Relaxed point defects in AsV3Ag4Hg4O16 (Cmc21)

Each is one defect in a periodic cell, named by the atoms that it adds and removes. Nearby atoms may have rearranged, and its site needn't be the most stable one. Unless it was free, the lattice is the bulk crystal's, which may come from another functional.

One O vacancy (Ag16As4Hg16O63V12, charge +2), loosely relaxed in r2SCAN:
111
Lattice="0 -10.8988 0 7.1633 -5.4494 10.1892 -7.1633 -5.4494 10.1892" pbc="T T T"
V -0.008 -6.909 0.701
O -0.004 -5.367 1.35
O -0.001 -10.694 1.451
As -0.002 -1.476 1.756
O 0 -12.72 3.433
Ag -0.005 -4.18 3.41
Ag -0.003 -9.825 3.754
O -2.158 -10.451 4.026
O 2.153 -10.449 4.028
O -2.063 -5.089 3.98
O 2.057 -5.087 3.972
Hg -1.83 -12.254 5.128
Hg 1.832 -12.254 5.129
Hg -1.712 -6.783 5.144
Hg 1.712 -6.778 5.145
O -1.436 -14.024 6.232
O 1.443 -14.025 6.232
O -1.412 -8.596 6.176
O 1.418 -8.592 6.18
O 0.006 -10.952 6.553
O 0.001 -5.516 6.589
Ag -3.614 -9.505 6.671
Ag 3.616 -9.508 6.673
O -3.545 -6.358 6.671
O 3.547 -6.357 6.67
Ag -3.553 -4.016 6.708
Ag 3.558 -4.015 6.71
O -3.717 -11.819 6.788
O 3.726 -11.821 6.795
As 0.003 -9.289 6.872
V 0.003 -3.828 6.905
V -3.592 -6.628 8.391
V 3.593 -6.629 8.39
V -3.7 -12.113 8.498
V 3.713 -12.116 8.505
O 0.001 -8.979 8.546
O 0.002 -14.408 8.617
Ag 0.005 -12.08 8.702
O -3.604 -8.318 8.776
O 3.606 -8.319 8.774
Ag -0.002 -6.622 8.769
O -3.636 -13.779 8.858
O 3.642 -13.781 8.865
O -5.037 -5.894 8.976
O 5.035 -5.894 8.977
O -2.27 -11.365 9.127
O 2.283 -11.367 9.134
O -2.196 -5.889 9.096
O 2.194 -5.891 9.09
O -5.176 -11.452 9.234
O 5.191 -11.459 9.243
Hg -5.331 -9.388 10.094
Hg 5.331 -9.389 10.093
Hg -1.763 -14.99 10.217
Hg 1.76 -14.997 10.219
Hg -1.816 -9.582 10.203
Hg 1.817 -9.581 10.201
Hg -5.367 -15.074 10.253
Hg 5.364 -15.075 10.256
O -1.434 -7.79 11.291
O 1.433 -7.789 11.289
O -5.74 -7.589 11.28
O 5.736 -7.591 11.283
O -5.791 -13.214 11.393
O -1.435 -13.197 11.385
O 1.426 -13.198 11.378
O 5.782 -13.218 11.405
O -0.002 -16.284 11.596
O 0 -10.821 11.574
O -3.599 -15.433 11.809
O 3.593 -15.434 11.808
Ag -3.616 -12.328 11.805
Ag 3.603 -12.327 11.807
O -3.714 -9.97 11.783
O 3.713 -9.971 11.786
Ag -3.515 -6.879 11.809
Ag 3.511 -6.88 11.814
V -0.001 -7.063 11.945
As -0.002 -12.473 11.977
V -3.586 -15.156 13.534
V 3.581 -15.157 13.534
V -3.675 -9.749 13.507
V 3.671 -9.749 13.509
O 0 -12.725 13.674
Ag -0.003 -9.691 13.737
O 0 -7.355 13.665
Ag -0.004 -15.114 13.759
O -3.599 -13.49 13.922
O 3.595 -13.491 13.922
O -3.647 -8.083 13.925
O 3.647 -8.084 13.928
O -2.217 -10.462 14.082
O 2.213 -10.459 14.084
O -2.164 -15.901 14.17
O 2.158 -15.902 14.166
Hg -1.785 -17.763 15.224
Hg 1.784 -17.762 15.225
Hg -1.825 -12.229 15.257
Hg 1.823 -12.228 15.258
O -1.422 -19.546 16.429
O 1.425 -19.545 16.431
O -1.424 -14.013 16.41
O 1.428 -14.014 16.409
O 0.001 -16.443 16.526
O 0.002 -11.016 16.7
V 0.001 -14.773 16.998
As 0.001 -9.36 17.058
Ag 0.009 -17.538 18.507
O -0.001 -19.89 18.75
O 0.001 -14.607 18.742
Ag -0.001 -12.226 18.789

One O vacancy (Ag16As4Hg16O63V12, charge +1, atomic moments summing to 0.8 μB), loosely relaxed in r2SCAN:
111
Lattice="0 -10.8988 0 7.1633 -5.4494 10.1892 -7.1633 -5.4494 10.1892" pbc="T T T"
V -0.024 -6.937 0.984
O -0.013 -5.268 1.347
O 0.003 -10.699 1.42
As -0.002 -1.471 1.758
O -0.001 -12.691 3.443
Ag -0.005 -4.161 3.435
Ag -0.007 -9.681 3.627
O -2.156 -10.428 3.988
O 2.142 -10.43 3.993
O -2.082 -5.091 3.965
O 2.073 -5.087 3.959
Hg -1.817 -12.239 5.096
Hg 1.825 -12.236 5.104
Hg -1.73 -6.794 5.103
Hg 1.732 -6.789 5.107
O -1.421 -14.024 6.214
O 1.443 -14.021 6.216
O -1.412 -8.586 6.156
O 1.42 -8.584 6.16
O 0.005 -10.947 6.49
O 0.007 -5.528 6.532
O -3.661 -11.825 6.738
Ag -3.604 -9.494 6.68
Ag 3.605 -9.499 6.688
O -3.565 -6.369 6.67
O 3.572 -6.373 6.67
Ag -3.538 -4.02 6.688
Ag 3.551 -4.022 6.694
O 3.689 -11.823 6.765
As 0.004 -9.292 6.838
V 0.01 -3.847 6.876
V -3.596 -6.624 8.397
V 3.601 -6.625 8.397
V -3.61 -12.104 8.459
V 3.637 -12.113 8.484
O 0.003 -8.984 8.51
O 0.005 -14.455 8.595
Ag 0.015 -12.12 8.657
Ag -0.003 -6.625 8.743
O -3.577 -13.775 8.848
O -3.614 -8.309 8.794
O 3.623 -8.31 8.8
O 3.581 -13.786 8.855
O -5.014 -5.868 9.008
O 5.015 -5.86 9.009
O -2.169 -11.344 9.065
O 2.197 -11.348 9.087
O -2.181 -5.887 9.072
O 2.182 -5.893 9.064
O -5.029 -11.414 9.192
O 5.061 -11.45 9.238
Hg -5.378 -9.432 10.128
Hg 5.374 -9.432 10.127
Hg -5.367 -14.963 10.224
Hg -1.765 -14.987 10.209
Hg 1.759 -14.998 10.213
Hg 5.366 -14.964 10.241
Hg -1.818 -9.566 10.185
Hg 1.818 -9.563 10.186
O -1.435 -7.783 11.295
O 1.428 -7.778 11.292
O -5.741 -7.612 11.309
O 5.736 -7.607 11.31
O -1.433 -13.179 11.373
O 1.419 -13.182 11.367
O -0.006 -16.275 11.586
O -5.753 -13.235 11.605
O -0.003 -10.803 11.592
O 5.734 -13.258 11.659
O -3.59 -15.423 11.791
O 3.571 -15.425 11.791
Ag -3.601 -12.309 11.796
Ag 3.58 -12.309 11.804
O -3.68 -9.945 11.785
O 3.676 -9.943 11.788
Ag -3.533 -6.875 11.795
Ag 3.528 -6.878 11.798
V -0.004 -7.052 11.948
As -0.005 -12.458 11.976
V -3.578 -15.163 13.519
V 3.564 -15.162 13.519
V -3.653 -9.741 13.508
V 3.648 -9.742 13.51
O -0.003 -12.731 13.67
Ag -0.006 -9.671 13.744
O -0.002 -7.334 13.672
Ag -0.007 -15.125 13.775
O -3.561 -13.503 13.935
O 3.545 -13.502 13.94
O -3.629 -8.079 13.942
O 3.628 -8.081 13.947
O -2.167 -15.936 14.147
O 2.153 -15.937 14.146
O -2.211 -10.473 14.084
O 2.202 -10.47 14.082
Hg -1.774 -17.761 15.269
Hg 1.773 -17.764 15.267
Hg -1.818 -12.258 15.267
Hg 1.814 -12.252 15.272
O -1.419 -19.594 16.41
O 1.426 -19.592 16.415
O -1.42 -14.085 16.384
O 1.422 -14.081 16.388
O 0.002 -16.503 16.641
O 0.002 -11.07 16.646
V 0.001 -14.813 17.025
As 0.002 -9.414 17.032
O 0 -20.016 18.728
Ag 0.019 -17.617 18.658
O -0.003 -14.533 18.753
Ag -0.002 -12.172 18.844

One Ag vacancy (Ag15As4Hg16O64V12, charge -1), loosely relaxed in r2SCAN:
111
Lattice="0 -10.8988 0 7.1633 -5.4494 10.1892 -7.1633 -5.4494 10.1892" pbc="T T T"
O 0.001 -5.39 1.22
O -0.001 -10.755 1.349
V 0.001 -7.02 1.736
As -0.001 -1.505 1.805
O -0.004 -12.532 3.497
Ag -0.002 -9.611 3.532
O -0.001 -7.247 3.464
O -2.194 -10.438 3.939
O 2.189 -10.443 3.946
O -2.307 -4.995 4.07
O 2.297 -4.999 4.053
Hg -1.815 -12.316 5.019
Hg 1.814 -12.32 5.018
Hg -1.718 -6.78 5.097
Hg 1.716 -6.778 5.097
O -1.42 -8.623 6.229
O 1.418 -8.623 6.23
O -1.42 -14.061 6.259
O 1.431 -14.063 6.257
O 0 -11.006 6.463
O 0.002 -5.587 6.53
O -3.594 -11.843 6.653
O 3.597 -11.845 6.661
Ag -3.595 -9.489 6.662
Ag 3.593 -9.493 6.661
O -3.565 -6.418 6.695
O 3.56 -6.417 6.688
Ag -3.542 -4.065 6.663
Ag 3.55 -4.064 6.671
As -0.001 -9.355 6.847
V 0.005 -3.901 6.88
V -3.573 -12.104 8.383
V 3.578 -12.102 8.391
V -3.586 -6.673 8.418
V 3.581 -6.676 8.412
O -0.001 -9.075 8.54
O 0.004 -14.526 8.617
Ag 0.003 -12.186 8.592
Ag -0.003 -6.702 8.708
O -3.55 -13.776 8.804
O 3.554 -13.773 8.811
O -3.613 -8.345 8.833
O 3.612 -8.348 8.827
O -4.977 -11.359 9.049
O -2.145 -11.344 8.998
O 2.149 -11.343 9.005
O -5.015 -5.916 9.035
O 5.009 -5.915 9.028
O 4.982 -11.357 9.056
O -2.175 -5.93 9.08
O 2.171 -5.934 9.073
Hg -5.348 -15.025 10.179
Hg -1.771 -14.969 10.185
Hg 1.77 -14.972 10.185
Hg 5.348 -15.027 10.178
Hg -1.818 -9.555 10.167
Hg 1.82 -9.553 10.168
Hg -5.413 -9.547 10.256
Hg 5.415 -9.546 10.257
O -5.731 -13.232 11.312
O 5.733 -13.232 11.314
O -1.428 -13.117 11.325
O 1.424 -13.115 11.322
O -1.418 -7.748 11.31
O 1.423 -7.748 11.31
O -5.741 -7.675 11.384
O 5.74 -7.674 11.377
O 0.001 -16.221 11.541
O -0.002 -10.752 11.56
O -3.524 -15.417 11.779
O 3.521 -15.413 11.772
Ag -3.629 -12.307 11.787
Ag 3.627 -12.306 11.785
O -3.609 -9.959 11.779
O 3.61 -9.96 11.786
Ag -3.552 -6.871 11.789
Ag 3.553 -6.867 11.79
As -0.001 -12.409 11.943
V 0.002 -6.994 11.945
V -3.553 -15.142 13.508
V 3.549 -15.138 13.503
V -3.535 -9.701 13.517
V 3.53 -9.698 13.522
O -0.001 -12.712 13.631
O 0.001 -18.129 13.675
Ag -0.007 -9.556 13.704
Ag -0.003 -15.082 13.762
O -3.585 -13.473 13.914
O 3.58 -13.468 13.911
O -3.506 -8.021 13.946
O 3.506 -8.018 13.948
O -2.082 -10.462 14.085
O 2.074 -10.453 14.09
O -2.138 -15.876 14.178
O 2.134 -15.874 14.17
Hg -1.756 -17.714 15.31
Hg 1.755 -17.711 15.309
Hg -1.809 -12.248 15.272
Hg 1.807 -12.245 15.27
O -1.421 -19.575 16.431
O 1.424 -19.568 16.439
O -1.42 -14.047 16.427
O 1.422 -14.049 16.422
O 0.001 -16.468 16.686
O 0.004 -11.042 16.713
V 0.002 -14.79 17.074
As 0.002 -9.38 17.066
O -0.003 -19.965 18.75
O 0.004 -14.536 18.802
Ag 0.003 -17.591 18.909
Ag -0.004 -12.208 18.864

One Hg vacancy (Ag16As4Hg15O64V12, charge -2), loosely relaxed in r2SCAN:
111
Lattice="0 -10.8988 0 7.1633 -5.4494 10.1892 -7.1633 -5.4494 10.1892" pbc="T T T"
O -0.058 -10.724 1.434
O -0.209 -5.416 1.524
V -0.094 -7.077 1.833
As -0.053 -1.501 1.776
O -0.033 -12.665 3.492
Ag 0.069 -4.146 3.501
Ag -0.014 -9.683 3.631
O -0.046 -7.359 3.567
O 2.161 -10.486 3.925
O -2.228 -10.425 3.889
O 2.172 -5.019 3.988
O -2.154 -4.924 3.982
Hg -1.81 -12.251 5.048
Hg 1.839 -12.276 5.077
Hg 1.779 -6.852 5.087
Hg -1.754 -6.798 5.103
O -1.339 -14.064 6.232
O 1.489 -14.068 6.227
O -1.405 -8.703 6.195
O 1.441 -8.685 6.244
O 0.022 -11.055 6.488
O 0.058 -5.584 6.496
O -3.55 -11.889 6.604
O -3.488 -6.257 6.601
Ag -3.537 -3.93 6.632
O 3.66 -11.858 6.699
Ag -3.663 -9.553 6.746
Ag 3.625 -9.518 6.691
O 3.54 -6.43 6.699
Ag 3.595 -4.085 6.693
As 0.005 -9.392 6.858
V 0.063 -3.906 6.881
V -3.455 -6.567 8.331
V -3.55 -12.143 8.369
V 3.63 -12.124 8.427
V 3.62 -6.7 8.422
O 0 -9.101 8.546
O 0.072 -14.51 8.608
O -3.399 -8.23 8.636
Ag -0.016 -12.155 8.685
Ag 0.069 -6.733 8.692
O -3.477 -13.82 8.841
O 3.572 -13.797 8.835
O 3.621 -8.371 8.826
O -4.96 -11.492 8.958
O 2.198 -11.358 9.03
O -2.158 -11.304 9.008
O 5.078 -5.964 8.999
O -4.888 -5.881 9.035
O -2.038 -5.831 8.995
O 5.032 -11.407 9.118
O 2.228 -5.956 9.117
Hg -1.955 -9.491 10.145
Hg 5.369 -15.081 10.176
Hg -5.331 -14.972 10.166
Hg 1.765 -14.966 10.189
Hg -1.755 -14.933 10.217
Hg 1.815 -9.562 10.173
Hg 5.553 -9.519 10.275
O -5.809 -13.185 11.324
O 1.392 -13.082 11.306
O 1.341 -7.758 11.29
O -5.914 -7.733 11.261
O -1.504 -7.678 11.299
O 5.664 -13.302 11.375
O -1.452 -13.082 11.362
O 5.627 -7.639 11.436
Ag -3.782 -7.054 11.527
O -0.008 -16.207 11.559
O -0.008 -10.709 11.599
O -3.567 -15.484 11.737
Ag 3.59 -12.276 11.748
Ag -3.738 -12.24 11.683
O 3.474 -15.384 11.755
O 3.63 -9.926 11.77
Ag 3.467 -6.85 11.752
O -3.487 -9.972 11.877
V -0.064 -6.985 11.945
As -0.016 -12.369 11.957
V -3.583 -15.187 13.454
V 3.52 -15.108 13.484
V 3.592 -9.671 13.5
O 0.019 -12.683 13.642
V -3.551 -9.709 13.559
O -0.032 -18.154 13.673
Ag -0.046 -15.058 13.768
O -3.62 -13.512 13.833
Ag 0.02 -9.586 13.755
O 3.563 -13.438 13.905
O -3.549 -8.025 13.941
O 3.524 -8.002 13.931
O -2.165 -15.913 14.115
O 2.172 -10.453 14.108
O 2.108 -15.847 14.158
O -2.119 -10.417 14.266
Hg -1.764 -17.743 15.292
Hg 1.737 -17.677 15.311
Hg -1.804 -12.249 15.273
Hg 1.806 -12.223 15.303
O -1.451 -14.075 16.284
O 1.41 -19.552 16.42
O 1.414 -14.017 16.438
O -1.413 -19.555 16.517
O -0.016 -16.467 16.608
O 0.043 -11.027 16.797
V -0.036 -14.789 17.011
As 0.019 -9.361 17.126
O -0.15 -14.558 18.699
O 0.043 -19.91 18.801
Ag 0.189 -12.294 18.969
Ag 0.06 -17.411 19.073

One Hg vacancy (Ag16As4Hg15O64V12, charge -1, atomic moments summing to 1 μB), loosely relaxed in r2SCAN:
111
Lattice="0 -10.8988 0 7.1633 -5.4494 10.1892 -7.1633 -5.4494 10.1892" pbc="T T T"
O -0.124 -10.64 1.464
O -0.318 -5.337 1.509
As -0.111 -1.426 1.698
V -0.172 -6.991 1.854
O 0.131 -1.827 3.344
Ag -0.004 -4.165 3.544
Ag -0.035 -9.625 3.649
O -0.134 -7.288 3.6
O -2.226 -10.508 3.92
O 2.128 -10.456 3.911
O 2.132 -5.03 3.973
O -2.226 -4.874 3.954
Hg -1.786 -12.258 5.033
Hg 1.865 -12.249 5.071
Hg 1.779 -6.858 5.078
Hg -1.763 -6.794 5.099
O 1.532 -14.057 6.216
O -1.314 -14.011 6.154
O -1.367 -8.738 6.226
O 1.476 -8.678 6.246
O 0.089 -11.075 6.491
O 0.059 -5.544 6.468
O -3.602 -11.873 6.641
O 3.755 -11.891 6.644
O -3.414 -6.274 6.581
Ag -3.473 -3.911 6.631
Ag 3.654 -9.524 6.702
O 3.565 -6.444 6.705
Ag 3.614 -4.1 6.709
Ag -3.587 -9.532 6.779
V 0.088 -3.871 6.843
As 0.054 -9.415 6.866
V -3.375 -6.54 8.314
V -3.546 -12.108 8.397
V 3.672 -12.135 8.392
V 3.627 -6.696 8.431
O 0.073 -14.496 8.565
O 0.054 -9.116 8.557
Ag 0.126 -6.752 8.629
Ag 0.008 -12.159 8.682
O -3.44 -8.187 8.682
O 3.605 -13.798 8.834
O 3.633 -8.377 8.843
O -3.452 -13.791 8.863
O 2.237 -11.359 8.936
O -4.933 -11.456 9.038
O -2.127 -11.265 8.987
O 5.046 -5.943 9.025
O -1.948 -5.848 8.977
O -4.777 -5.746 9.002
O 5.053 -11.391 9.093
O 2.223 -5.955 9.131
Hg 5.352 -15.058 10.183
Hg -1.729 -14.956 10.22
Hg 1.773 -14.971 10.178
Hg -5.284 -14.819 10.207
Hg 1.8 -9.582 10.164
Hg -1.921 -9.508 10.177
Hg 5.446 -9.477 10.245
O -6.012 -7.51 10.905
O -1.451 -13.085 11.327
O 1.393 -13.081 11.252
O 1.245 -7.767 11.327
O -1.581 -7.699 11.344
O 5.629 -13.267 11.374
O -5.859 -13.058 11.403
O 5.574 -7.597 11.431
O -0.067 -16.226 11.59
O -0.006 -10.723 11.604
Ag -3.858 -7.13 11.551
O -3.615 -15.511 11.699
Ag -3.691 -12.267 11.673
O 3.451 -15.407 11.8
Ag 3.575 -12.284 11.794
O 3.535 -9.927 11.751
Ag 3.371 -6.864 11.765
As -0.012 -12.389 11.939
O -3.556 -9.974 11.858
V -0.138 -6.995 11.992
V -3.601 -15.2 13.43
V 3.504 -15.17 13.524
V -3.597 -9.715 13.538
V 3.508 -9.666 13.488
O 0.018 -12.728 13.617
O -0.091 -18.162 13.739
Ag -0.077 -15.105 13.787
O -3.601 -13.519 13.811
Ag -0.005 -9.603 13.769
O 3.562 -13.501 13.942
O -3.601 -8.019 13.882
O 3.414 -8.001 13.926
O -2.214 -15.963 14.075
O 2.117 -10.5 14.117
O 2.087 -15.889 14.193
O -2.161 -10.416 14.25
Hg -1.851 -12.27 15.197
Hg -1.75 -17.834 15.324
Hg 1.814 -12.27 15.283
Hg 1.72 -17.742 15.371
O -1.422 -14.106 16.154
O 1.437 -14.038 16.449
O 1.457 -19.668 16.467
O -1.326 -8.845 16.54
O -0.023 -16.46 16.702
V -0.049 -14.768 16.985
O 0.177 -11.168 17.061
As 0.097 -9.464 17.241
O -0.249 -14.379 18.66
O 0.105 -19.889 18.889
Ag 0.627 -12.409 18.972
Ag 0.085 -17.356 19.117

One V vacancy (Ag16As4Hg16O64V11, charge -5), loosely relaxed in r2SCAN:
111
Lattice="0 -10.8988 0 7.1633 -5.4494 10.1892 -7.1633 -5.4494 10.1892" pbc="T T T"
O -0.036 -4.803 0.602
O 0.076 -10.693 1.524
As 0.013 -1.419 1.994
Ag -0.03 -5.673 2.503
Ag 0.074 -8.996 2.961
O -0.007 -12.562 3.713
O -2.175 -10.436 3.68
O 2.359 -10.45 3.935
O 2.172 -4.778 3.997
O 0.034 -7.101 4.076
O -2.254 -4.81 4.131
Hg 1.819 -12.332 5.082
Hg -1.724 -12.238 5.089
Hg -1.73 -6.893 5.281
Hg 1.765 -6.815 5.276
Ag -3.67 -9.49 6.308
O 1.43 -14.169 6.389
O -1.371 -14.149 6.466
O -3.415 -11.872 6.513
Ag 3.609 -9.524 6.464
O -1.421 -8.945 6.484
O 1.425 -8.832 6.522
Ag -3.578 -4.062 6.531
Ag 3.627 -4.098 6.539
O 3.611 -11.883 6.556
O 3.492 -6.508 6.605
O 0.099 -11.267 6.655
O -3.444 -6.486 6.682
O -0.008 -5.661 6.766
As 0.023 -9.609 7.058
V 0.03 -3.986 7.071
V -3.424 -12.189 8.272
V 3.651 -12.219 8.297
V 3.559 -6.775 8.358
V -3.53 -6.73 8.424
O -3.368 -13.872 8.684
O 3.408 -13.87 8.662
Ag 0.182 -12.275 8.814
O 0.008 -9.31 8.769
O 3.775 -8.453 8.839
Ag -0.049 -6.918 8.83
O 0.065 -14.627 8.862
O 5.136 -11.698 8.942
O -4.804 -11.495 8.916
O -2.024 -11.411 8.912
O -3.693 -8.405 8.904
O 2.361 -11.282 8.957
O 2.115 -6.205 8.988
O -4.902 -5.87 8.992
O 4.867 -5.843 8.96
O -2.141 -6.049 9.114
Ag 6.858 -12.509 9.949
Hg -5.406 -9.357 10
Hg 5.42 -9.317 9.956
Hg -5.304 -14.957 10.07
Hg 1.75 -14.99 10.239
Hg -1.79 -14.851 10.247
Hg -1.875 -9.681 10.245
Hg 5.266 -15.018 10.275
Hg 1.817 -9.711 10.338
O 1.246 -12.845 11.126
O -5.955 -13.386 11.221
O 1.339 -7.8 11.343
O -1.595 -12.909 11.434
O -1.486 -7.797 11.43
O -0.113 -16.275 11.516
Ag -4.489 -11.911 11.621
O 5.756 -7.549 11.574
O 3.138 -15.667 11.663
O -3.443 -15.38 11.72
O -0.111 -10.572 11.749
O -5.727 -7.625 11.652
Ag 3.534 -6.972 11.744
Ag 4.351 -11.921 11.817
O -3.605 -9.9 11.792
O 3.68 -9.873 11.806
Ag -3.578 -6.808 11.763
O 4.943 -13.904 12.013
As -0.112 -12.274 11.95
V -0.061 -7.023 11.994
V 3.696 -14.994 13.29
V -3.483 -15.073 13.451
V -3.602 -9.567 13.53
O 0.04 -12.685 13.611
V 3.602 -9.539 13.557
O 0.012 -18.086 13.743
Ag 0.198 -15.077 13.661
O -3.623 -13.414 13.883
Ag -0.059 -9.508 13.898
O -3.493 -7.893 13.97
O 3.549 -7.872 13.988
O 2.289 -15.773 14.13
O -1.997 -15.737 14.062
O 3.619 -13.456 14.149
O 2.126 -10.245 14.139
O -2.201 -10.348 14.206
Hg -1.855 -12.265 15.075
Hg 1.904 -12.16 15.089
Hg -1.719 -17.563 15.3
Hg 1.801 -17.556 15.314
O 1.418 -13.966 16.196
O -1.483 -14.009 16.274
O 0.049 -10.889 16.279
O -1.414 -19.413 16.524
O 1.426 -19.367 16.618
O 0.026 -16.351 16.606
V 0.004 -14.663 16.884
As 0.002 -9.342 16.997
O 0.056 -14.196 18.545
O -0.089 -20.473 18.68
Ag -0.035 -11.987 18.749

One V vacancy (Ag16As4Hg16O64V11, charge -4, atomic moments summing to 1 μB), loosely relaxed in r2SCAN:
111
Lattice="0 -10.8988 0 7.1633 -5.4494 10.1892 -7.1633 -5.4494 10.1892" pbc="T T T"
O -0.062 -5.013 0.505
O 0.106 -10.772 1.493
As 0.021 -1.505 1.982
Ag 0.006 -5.854 2.392
Ag 0.055 -9.076 2.85
O -0.027 -12.577 3.698
O -2.026 -10.261 3.739
O 2.361 -10.436 3.915
O 2.134 -4.862 3.887
O 0.056 -7.242 3.981
O -2.261 -4.873 4.12
Hg 1.794 -12.339 5.052
Hg -1.763 -12.122 5.104
Hg -1.729 -6.923 5.207
Hg 1.738 -6.821 5.248
O 1.423 -14.193 6.358
O -1.365 -14.092 6.392
O 3.526 -11.896 6.549
Ag -3.729 -9.489 6.493
O -1.454 -8.869 6.521
Ag -3.539 -4.086 6.548
Ag 3.622 -4.074 6.527
O -3.469 -11.867 6.584
O 0.052 -11.209 6.649
Ag 3.589 -9.536 6.579
O 1.402 -8.78 6.568
O 3.444 -6.485 6.605
O -3.432 -6.494 6.668
O -0.052 -5.668 6.659
V 0.002 -3.989 7.001
As -0.011 -9.555 7.078
V -3.462 -12.225 8.327
V 3.615 -12.217 8.294
V 3.586 -6.736 8.347
V -3.538 -6.737 8.403
O -3.379 -13.92 8.71
O 3.387 -13.877 8.691
Ag 0.171 -12.288 8.748
O 0.032 -14.679 8.795
O 5.133 -11.711 8.838
O -0.029 -9.281 8.795
Ag -0.003 -6.853 8.784
O -3.711 -8.413 8.873
O 3.795 -8.401 8.855
O 4.952 -5.807 8.867
O -4.86 -11.581 9.016
O -2.078 -11.433 8.954
O 2.382 -11.25 9.011
O 2.183 -6.135 9.04
O -4.929 -5.868 8.956
O -2.156 -6.077 9.115
Hg 5.413 -9.406 9.924
Hg -5.397 -9.452 10.021
Hg -5.279 -15.034 10.157
Hg 1.75 -14.941 10.233
Hg -1.753 -14.848 10.231
Hg -1.879 -9.642 10.246
Hg 5.172 -15.102 10.273
Hg 1.791 -9.681 10.362
O 1.024 -12.856 10.981
O -6.003 -13.465 11.317
O 1.375 -7.757 11.336
O -1.447 -7.735 11.423
O -0.065 -16.213 11.549
O -1.744 -12.872 11.479
O 5.768 -7.609 11.52
O -5.73 -7.724 11.638
O -3.363 -15.421 11.748
Ag 4.386 -11.934 11.737
O -3.626 -9.917 11.727
O 3.051 -15.592 11.808
Ag -4.18 -12.215 11.809
O -0.16 -10.561 11.771
O 3.677 -9.891 11.813
Ag 3.607 -6.886 11.767
Ag -3.606 -6.836 11.757
O 5.053 -13.909 11.932
As -0.231 -12.265 11.944
V -0.025 -6.979 11.994
V 3.719 -14.943 13.36
V -3.445 -15.093 13.477
V -3.634 -9.612 13.471
O 0.024 -12.712 13.582
V 3.615 -9.562 13.557
O 0.045 -18.068 13.736
Ag 0.323 -15.064 13.679
O -3.599 -13.424 13.88
Ag -0.098 -9.493 13.905
O -3.546 -7.946 13.942
O 3.57 -13.336 13.988
O 3.627 -7.885 13.97
O -1.971 -15.723 14.15
O -2.237 -10.394 14.175
O 2.116 -10.217 14.166
O 2.451 -15.737 14.342
Hg -1.833 -12.242 15.141
Hg 1.852 -12.086 15.139
Hg 1.818 -17.588 15.298
Hg -1.73 -17.54 15.31
O 1.394 -13.88 16.203
O -1.414 -19.41 16.418
O -1.51 -13.959 16.36
O 0.013 -10.877 16.524
O 1.439 -19.375 16.553
O 0.045 -16.292 16.607
V 0.003 -14.619 16.919
As -0.004 -9.252 17.042
O 0.091 -14.216 18.591
O -0.09 -20.088 18.744
Ag 0.001 -11.934 18.809
Ag -0.084 -17.98 19.878

One As vacancy (Ag16As3Hg16O64V12, charge -5), relaxed in r2SCAN:
111
Lattice="0 -10.8988 0 7.1633 -5.4494 10.1892 -7.1633 -5.4494 10.1892" pbc="T T T"
O -0.131 -10.306 0.636
O 0.075 -5.248 1.496
V 0 -6.886 1.959
Ag -0.139 -11.193 2.517
Ag 0.042 -3.559 2.912
O 0.014 -7.158 3.735
O -2.193 -4.96 3.73
O 2.167 -10.296 3.938
O -2.257 -10.307 4.031
O 2.305 -4.884 4
O -0.019 -12.607 4.108
Hg -1.652 -6.854 5.083
Hg 1.772 -6.877 5.107
Hg -1.744 -12.34 5.313
Hg 1.766 -12.275 5.253
Ag -3.582 -4.049 6.294
O 1.474 -8.802 6.422
O 1.448 -14.271 6.532
Ag -3.581 -9.479 6.525
Ag 3.703 -9.54 6.493
O -1.342 -8.768 6.518
O -3.274 -6.443 6.499
Ag 3.621 -4.106 6.505
O -1.371 -14.402 6.553
O 3.556 -11.974 6.561
O 3.517 -6.464 6.561
O -3.442 -11.93 6.657
O 0.152 -5.839 6.652
O 0.051 -11.174 6.831
As 0.076 -9.498 7.06
V 0.076 -4.181 7.13
V 3.646 -12.214 8.315
V 3.589 -6.835 8.3
V -3.386 -6.695 8.257
V -3.525 -12.149 8.408
O 3.462 -8.509 8.658
O -3.405 -8.369 8.703
O 3.756 -13.892 8.839
Ag 0.024 -12.412 8.828
O 0.102 -9.178 8.787
O -4.8 -5.951 8.774
O 0.094 -14.752 8.896
O -3.639 -13.795 8.912
O 2.233 -11.578 8.928
O -4.922 -11.284 8.946
O 4.997 -11.308 8.901
Ag 0.11 -6.789 8.874
O 5.062 -6.249 8.91
O 2.289 -5.981 9.025
O -2.031 -5.914 8.978
O -2.129 -11.442 9.077
Hg 5.388 -14.798 9.932
Ag 6.819 -7.074 9.91
Hg -5.414 -14.913 10.017
Hg -5.322 -9.506 10.07
Hg -1.865 -9.459 10.199
Hg 1.762 -9.536 10.204
Hg -1.809 -15.034 10.281
Hg 5.222 -9.646 10.288
Hg 1.804 -15.134 10.375
O -5.958 -7.931 11.221
O 1.264 -13.059 11.262
O -1.377 -7.599 11.296
O 1.422 -7.477 11.365
O -5.78 -13.08 11.456
O -1.552 -13.143 11.484
O 5.718 -12.951 11.503
O -0.185 -10.718 11.58
Ag -4.538 -6.435 11.609
O -0.06 -16.041 11.704
O -3.602 -15.352 11.746
Ag 3.537 -12.421 11.708
O 3.06 -10.226 11.723
Ag 4.25 -6.546 11.75
O 3.582 -15.364 11.755
Ag -3.704 -12.219 11.774
O -3.502 -9.911 11.781
As -0.114 -12.368 11.98
O 4.959 -8.506 12.003
V -0.013 -6.861 12.001
V 3.664 -9.549 13.32
V -3.624 -15.024 13.495
V 3.567 -15.037 13.522
V -3.523 -9.562 13.495
O -0.024 -18.134 13.725
O 0.003 -12.602 13.674
Ag 0.198 -9.569 13.688
Ag -0.057 -14.963 13.883
O 3.57 -13.372 13.93
O -3.608 -13.348 13.939
O -3.597 -7.88 13.876
O -2.044 -10.237 14.137
O 3.556 -7.987 14.103
O -2.208 -15.755 14.176
O 2.106 -15.734 14.155
O 2.275 -10.326 14.217
Hg -1.82 -17.697 15.123
Hg 1.836 -17.636 15.154
Hg -1.784 -12.07 15.263
Hg 1.861 -12.11 15.302
O 1.449 -19.441 16.324
O -1.398 -13.928 16.349
O -1.436 -19.437 16.435
O 0.039 -16.347 16.391
O 1.479 -13.891 16.486
O 0.012 -10.901 16.628
V 0.013 -14.717 16.969
As 0.029 -9.251 16.958
O 0.1 -19.707 18.603
O -0.112 -14.745 18.671
Ag 0.032 -17.397 18.754
